Relaxed structures: Im-3m Mo(110) on I41/amd Sn(100)

8 cells of Mo(110) on 3 of Sn(100), with [001] along [001]; the film is strained by +1.2% and −1.7% in the plane and +0.3% along its normal. The learned potential PET-MAD placed the film on the substrate, for up to three pairs of terminations. DFT then relaxed up to 6 Å on each side of the interface, with the rest of the substrate held and the rest of the film rigid, and the same atoms of each slab alone.

The interface (Mo48Sn24), relaxed in r2SCAN+rVV10:
72
Lattice="3.1853 0 0 0 17.5094 0 0 0 35.84" pbc="T T F"
Sn 2.746 0.004 6.912
Sn 2.747 2.922 6.873
Sn 2.746 5.84 6.912
Sn 2.747 8.759 6.873
Sn 2.746 11.677 6.912
Sn 2.747 14.595 6.873
Sn 0.949 -0.001 9.631
Sn 1.422 2.917 9.612
Sn 0.949 5.835 9.631
Sn 1.422 8.753 9.612
Sn 0.949 11.671 9.631
Sn 1.422 14.589 9.612
Sn 0.072 2.938 12.632
Sn 2.27 5.808 12.627
Sn 2.336 8.843 12.588
Sn 0.132 11.713 12.596
Sn 2.227 14.544 12.59
Sn 0.018 17.415 12.591
Sn 1.973 8.96 15.503
Sn 0.39 11.725 15.533
Sn 1.963 14.533 15.528
Sn 0.38 17.294 15.505
Sn 0.368 2.904 15.592
Sn 1.974 5.843 15.591
Mo 0.386 9.807 17.846
Mo 1.965 16.446 17.847
Mo 0.381 1.125 17.933
Mo 1.964 3.295 17.921
Mo 0.382 5.449 17.921
Mo 1.967 7.619 17.931
Mo 1.972 12.035 17.87
Mo 0.38 14.218 17.868
Mo 1.97 1.091 20.098
Mo 0.377 3.287 20.134
Mo 1.97 5.456 20.134
Mo 0.378 7.652 20.097
Mo 1.974 9.854 20.074
Mo 0.379 12.029 20.074
Mo 1.971 14.223 20.074
Mo 0.376 16.398 20.074
Mo 0.378 1.079 22.322
Mo 1.971 3.271 22.335
Mo 0.378 5.472 22.335
Mo 1.971 7.664 22.322
Mo 0.381 9.85 22.311
Mo 1.973 12.035 22.309
Mo 0.378 14.217 22.309
Mo 1.97 16.402 22.311
Mo 1.971 1.089 24.559
Mo 0.378 3.277 24.559
Mo 1.971 5.466 24.559
Mo 0.378 7.655 24.559
Mo 1.971 9.843 24.559
Mo 0.378 12.032 24.559
Mo 1.971 14.221 24.559
Mo 0.378 16.41 24.559
Mo 0.381 1.088 26.787
Mo 1.974 3.277 26.787
Mo 0.381 5.465 26.787
Mo 1.974 7.654 26.787
Mo 0.381 9.843 26.787
Mo 1.974 12.031 26.787
Mo 0.381 14.22 26.787
Mo 1.974 16.409 26.787
Mo 1.975 1.085 28.927
Mo 0.383 3.274 28.927
Mo 1.975 5.462 28.927
Mo 0.383 7.651 28.927
Mo 1.975 9.84 28.927
Mo 0.383 12.028 28.927
Mo 1.975 14.217 28.927
Mo 0.383 16.406 28.927

The strained slab of Im-3m Mo(110) alone (Mo48), relaxed in r2SCAN+rVV10:
48
Lattice="3.1853 0 0 0 17.5094 0 0 0 24" pbc="T T F"
Mo 0.371 1.091 6.5
Mo 1.963 3.28 6.5
Mo 0.371 5.468 6.5
Mo 1.963 7.657 6.5
Mo 0.37 9.846 6.5
Mo 1.963 12.034 6.5
Mo 0.371 14.223 6.5
Mo 1.963 16.412 6.5
Mo 1.963 1.091 8.629
Mo 0.371 3.28 8.63
Mo 1.963 5.468 8.63
Mo 0.371 7.657 8.63
Mo 1.963 9.846 8.63
Mo 0.371 12.034 8.629
Mo 1.963 14.223 8.63
Mo 0.371 16.412 8.63
Mo 0.37 1.091 10.865
Mo 1.963 3.28 10.865
Mo 0.37 5.468 10.865
Mo 1.963 7.657 10.865
Mo 0.37 9.846 10.865
Mo 1.963 12.034 10.865
Mo 0.37 14.223 10.865
Mo 1.963 16.412 10.865
Mo 1.963 1.091 13.11
Mo 0.37 3.28 13.11
Mo 1.963 5.468 13.11
Mo 0.37 7.657 13.11
Mo 1.963 9.846 13.11
Mo 0.37 12.034 13.11
Mo 1.963 14.223 13.11
Mo 0.37 16.412 13.11
Mo 0.372 1.091 15.338
Mo 1.965 3.279 15.338
Mo 0.372 5.468 15.338
Mo 1.965 7.657 15.338
Mo 0.372 9.845 15.338
Mo 1.965 12.034 15.338
Mo 0.372 14.223 15.338
Mo 1.965 16.411 15.338
Mo 1.967 1.087 17.479
Mo 0.374 3.276 17.479
Mo 1.967 5.465 17.479
Mo 0.374 7.653 17.479
Mo 1.967 9.842 17.479
Mo 0.374 12.031 17.479
Mo 1.967 14.219 17.479
Mo 0.374 16.408 17.479
